Relaxed point defects in WS2 (R3m)

Each is one defect in a periodic cell, named by the atoms that it adds and removes. Nearby atoms may have rearranged, and its site needn't be the most stable one. Unless it was free, the lattice is the bulk crystal's, which may come from another functional.

One S vacancy (S49W25), relaxed in r2SCAN+D4:
74
Lattice="-7.9333 -4.5803 6.2711 0 9.1605 6.2711 -15.8665 9.1605 6.2711" pbc="T T T"
S -3.177 1.835 1.56
S -6.331 -0.002 4.706
S -7.933 2.743 4.701
S -4.747 2.741 4.702
S -9.524 5.499 4.701
S -6.342 5.499 4.701
S -3.163 5.484 4.706
W -7.933 0.913 6.259
W -9.524 3.662 6.256
W -6.343 3.662 6.256
W -11.11 6.414 6.259
W -7.933 6.417 6.256
W -4.757 6.414 6.259
S -9.526 0.004 7.821
S -11.108 2.747 7.819
S -7.933 2.748 7.816
S -15.867 5.492 7.831
S -12.692 5.489 7.821
S -9.52 5.497 7.816
S -6.346 5.497 7.816
S -17.452 8.245 7.824
S -14.281 8.245 7.824
S -11.1 8.247 7.821
S -7.933 8.246 7.819
S -4.766 8.247 7.821
S -15.867 10.992 7.824
S -12.689 10.995 7.831
S -12.708 0.019 7.856
S -14.271 2.726 7.856
S -9.496 10.996 7.856
S -6.37 10.996 7.856
S -19.034 3.679 10.977
S -15.867 3.679 10.973
S -12.699 3.679 10.977
S -9.523 3.662 10.98
S -20.601 6.427 10.992
S -11.132 6.427 10.992
S -7.933 6.416 10.98
S -17.409 6.49 11.009
S -14.324 6.49 11.009
S -18.951 9.16 11.009
S -12.782 9.16 11.009
S -9.536 9.158 10.977
S -17.409 11.832 11.009
S -14.325 11.832 11.009
S -11.12 11.901 10.973
S -15.867 14.627 10.992
S -12.703 14.644 10.977
W -20.621 4.585 12.539
W -17.443 4.597 12.537
W -14.29 4.597 12.537
W -11.112 4.585 12.539
W -7.933 4.58 12.534
W -22.207 7.331 12.539
W -9.526 7.331 12.539
W -20.607 10.077 12.537
W -11.126 10.077 12.537
W -19.03 12.808 12.537
W -12.703 12.808 12.537
W -17.452 15.566 12.539
W -14.281 15.566 12.539
W -19.011 7.345 12.565
W -12.722 7.345 12.565
W -15.867 7.406 12.607
W -17.386 10.038 12.607
W -14.347 10.038 12.607
W -15.867 12.791 12.565
S -22.207 9.165 14.092
S -19.025 9.179 14.127
S -20.625 11.908 14.09
S -17.462 11.886 14.127
S -19.041 14.65 14.092
S -15.867 9.161 14.208
S -22.21 12.823 17.251
